Relaxed structures: Si0.90625Sn0.09375/Si0.96875Ge0.03125 on Si(001)

Each layer is strained to the substrate's lattice, and an alloy is one quasirandom cell.

A superlattice of the two layers (GeSi92Sn3), relaxed in r2SCAN:
96
Lattice="7.682 0 0 0 7.682 0 0 0 33.1493" pbc="T T T"
Si 7.663 -0.001 0.729
Si 3.85 3.838 0.744
Si 3.862 7.677 0.719
Si 7.675 3.834 0.754
Si 1.927 0.002 2.042
Si 1.927 3.831 2.103
Si 5.757 3.841 2.135
Si 5.756 7.673 2.128
Si 1.937 1.883 3.44
Si 1.922 5.79 3.414
Si 5.749 1.914 3.499
Si 5.759 5.758 3.518
Si 0.029 1.888 4.805
Si 0.054 5.779 4.828
Si 3.786 5.779 4.835
Si 3.815 1.889 4.867
Si 0.145 3.818 6.114
Si 0.032 0.009 6.225
Si 3.694 3.849 6.165
Si 3.816 7.657 6.273
Sn 5.783 3.916 7.561
Si 5.789 7.614 7.566
Si 1.9 0.02 7.675
Si 1.893 3.812 7.663
Si 1.81 5.758 8.987
Si 1.912 1.917 9.116
Si 5.896 5.887 9.09
Sn 5.746 1.814 9.238
Si 0.042 5.793 10.526
Sn 3.824 5.785 10.524
Si 0.141 1.911 10.648
Si 3.681 1.905 10.668
Si 0.027 3.872 11.939
Si 0.058 7.668 11.982
Si 3.785 0.086 12.098
Si 3.813 3.763 12.053
Si 5.787 0.024 13.34
Si 5.786 3.824 13.333
Si 1.893 3.858 13.393
Si 1.893 7.674 13.449
Si 5.794 1.926 14.735
Si 5.763 5.763 14.695
Si 1.888 1.938 14.767
Si 1.915 5.752 14.784
Si 3.849 1.93 16.086
Si 7.673 1.93 16.144
Si 3.86 5.759 16.102
Si 7.659 5.758 16.111
Si 3.85 0.007 17.458
Si 3.852 3.84 17.471
Si 7.669 3.851 17.495
Si 7.67 7.677 17.481
Si 5.755 0.003 18.849
Si 1.925 3.847 18.837
Si 1.925 7.68 18.822
Si 5.755 3.842 18.86
Si 1.922 1.915 20.194
Si 5.759 1.92 20.219
Si 1.926 5.77 20.2
Si 5.755 5.766 20.218
Si 0.007 1.916 21.57
Si 3.832 1.916 21.574
Si 0.006 5.768 21.569
Si 3.834 5.768 21.58
Si 0.002 0.001 22.947
Si 0.026 3.842 22.923
Si 3.814 3.841 22.928
Si 3.838 0.002 22.952
Si 1.919 0 24.316
Si 5.762 0.001 24.316
Si 1.919 3.841 24.315
Ge 5.762 3.84 24.315
Si 1.92 1.919 25.682
Si 5.762 1.895 25.706
Si 1.92 5.763 25.681
Si 5.762 5.786 25.705
Si 0.006 1.914 27.058
Si 3.835 1.914 27.058
Si 0.006 5.766 27.057
Si 3.835 5.766 27.057
Si 0.004 3.84 28.416
Si 3.838 3.84 28.417
Si 0.008 7.68 28.43
Si 3.833 7.68 28.431
Si 1.92 3.838 29.79
Si 5.763 3.84 29.774
Si 1.92 7.68 29.805
Si 5.763 7.679 29.786
Si 5.763 1.925 31.141
Si 5.765 5.753 31.145
Si 1.92 1.922 31.166
Si 1.919 5.755 31.164
Si 3.854 1.924 32.517
Si 7.67 1.924 32.521
Si 3.851 5.751 32.516
Si 7.674 5.752 32.526
